Relaxed structures: Im-3m Nb(110) on P63/mmc Tm(0001)

11 cells of Nb(110) on 8 of Tm(0001), with [3-3-1] along [11-20]; the film is strained by +5.0% and −1.6% in the plane and −2.2% along its normal. The learned potential PET-MAD placed the film on the substrate, for up to three pairs of terminations. DFT then relaxed up to 6 Å on each side of the interface, with the rest of the substrate held and the rest of the film rigid, and the same atoms of each slab alone.

The interface (Nb55Tm40), relaxed in r2SCAN+rVV10:
95
Lattice="7.0957 0 0 0 12.2902 0 0 0 38.4" pbc="T T F"
Tm 1.775 1.011 7.578
Tm 5.322 1.011 7.578
Tm 0.001 4.083 7.578
Tm 3.549 4.083 7.578
Tm 1.775 7.156 7.578
Tm 5.322 7.156 7.578
Tm 0.001 10.228 7.578
Tm 3.549 10.228 7.578
Tm 0.001 2.046 10.364
Tm 3.548 2.046 10.364
Tm 1.775 5.118 10.364
Tm 5.322 5.118 10.364
Tm 0.001 8.191 10.364
Tm 3.548 8.191 10.364
Tm 1.775 11.263 10.364
Tm 5.322 11.263 10.364
Tm 1.774 1.024 13.263
Tm 5.322 1.024 13.263
Tm 0 4.097 13.263
Tm 3.548 4.097 13.263
Tm 1.774 7.169 13.263
Tm 5.322 7.169 13.263
Tm 0 10.242 13.263
Tm 3.548 10.242 13.263
Tm 0.008 2.034 16.021
Tm 3.544 2.011 16.04
Tm 1.791 5.117 16.014
Tm 5.321 5.079 16.017
Tm 0.023 8.168 16.002
Tm 3.579 8.179 15.995
Tm 5.347 11.233 16.023
Tm 1.794 11.255 16.024
Tm 5.295 0.992 18.781
Tm 0.011 4.231 18.795
Tm 5.274 7.112 18.82
Tm 0.036 10.237 18.849
Tm 1.746 1.084 18.921
Tm 3.481 4.075 18.88
Tm 1.818 7.236 18.854
Tm 3.551 10.163 18.861
Nb 4.914 4.741 21.492
Nb 2.257 5.722 21.502
Nb 6.77 6.923 21.484
Nb 4.091 8.029 21.473
Nb 1.5 9.107 21.48
Nb 0.849 0.09 21.586
Nb 5.436 1.341 21.628
Nb 2.903 2.429 21.555
Nb 0.362 3.423 21.568
Nb 5.938 10.208 21.556
Nb 3.409 11.434 21.57
Nb 3.171 0.735 23.77
Nb 0.602 1.851 23.778
Nb 5.119 3.011 23.77
Nb 2.558 4.119 23.756
Nb 7.057 5.207 23.76
Nb 4.486 6.351 23.751
Nb 1.869 7.426 23.752
Nb 6.377 8.541 23.769
Nb 3.797 9.67 23.77
Nb 1.2 10.757 23.772
Nb 5.737 11.902 23.792
Nb 0.913 0.178 26.041
Nb 5.429 1.295 26.041
Nb 2.849 2.412 26.041
Nb 0.268 3.529 26.041
Nb 4.784 4.647 26.041
Nb 2.204 5.764 26.041
Nb 6.719 6.881 26.041
Nb 4.139 7.999 26.041
Nb 1.559 9.116 26.041
Nb 6.074 10.233 26.041
Nb 3.494 11.351 26.041
Nb 3.173 0.734 28.347
Nb 0.592 1.851 28.347
Nb 5.108 2.969 28.347
Nb 2.527 4.086 28.347
Nb 7.043 5.203 28.347
Nb 4.463 6.321 28.347
Nb 1.882 7.438 28.347
Nb 6.398 8.555 28.347
Nb 3.818 9.672 28.347
Nb 1.237 10.79 28.347
Nb 5.753 11.907 28.347
Nb 0.918 0.172 30.526
Nb 5.434 1.289 30.526
Nb 2.853 2.407 30.526
Nb 0.273 3.524 30.526
Nb 4.788 4.641 30.526
Nb 2.208 5.758 30.526
Nb 6.724 6.876 30.526
Nb 4.143 7.993 30.526
Nb 1.563 9.11 30.526
Nb 6.079 10.228 30.526
Nb 3.498 11.345 30.526

The strained slab of Im-3m Nb(110) alone (Nb55), relaxed in r2SCAN+rVV10:
55
Lattice="7.0957 0 0 0 12.2902 0 0 0 22.4" pbc="T T F"
Nb 0.935 0.171 6.729
Nb 5.449 1.289 6.728
Nb 2.869 2.406 6.729
Nb 0.29 3.523 6.729
Nb 4.804 4.641 6.729
Nb 2.224 5.758 6.729
Nb 6.74 6.875 6.729
Nb 4.16 7.992 6.729
Nb 1.579 9.11 6.729
Nb 6.095 10.226 6.728
Nb 3.514 11.345 6.729
Nb 3.191 0.733 8.917
Nb 0.611 1.85 8.916
Nb 5.126 2.968 8.916
Nb 2.546 4.085 8.917
Nb 7.061 5.202 8.916
Nb 4.481 6.319 8.916
Nb 1.901 7.437 8.917
Nb 6.416 8.554 8.916
Nb 3.836 9.671 8.916
Nb 1.256 10.789 8.917
Nb 5.771 11.906 8.916
Nb 0.932 0.177 11.204
Nb 5.447 1.294 11.204
Nb 2.867 2.412 11.204
Nb 0.287 3.529 11.204
Nb 4.802 4.646 11.204
Nb 2.222 5.763 11.204
Nb 6.737 6.881 11.204
Nb 4.157 7.998 11.204
Nb 1.577 9.115 11.204
Nb 6.092 10.233 11.204
Nb 3.512 11.35 11.204
Nb 3.191 0.734 13.51
Nb 0.611 1.851 13.51
Nb 5.126 2.968 13.51
Nb 2.546 4.086 13.51
Nb 7.061 5.203 13.51
Nb 4.481 6.32 13.51
Nb 1.901 7.438 13.51
Nb 6.416 8.555 13.51
Nb 3.836 9.672 13.51
Nb 1.256 10.789 13.51
Nb 5.771 11.907 13.51
Nb 0.936 0.172 15.689
Nb 5.452 1.289 15.689
Nb 2.872 2.406 15.689
Nb 0.291 3.523 15.689
Nb 4.807 4.641 15.689
Nb 2.227 5.758 15.689
Nb 6.742 6.875 15.689
Nb 4.162 7.993 15.689
Nb 1.582 9.11 15.689
Nb 6.097 10.227 15.689
Nb 3.517 11.345 15.689
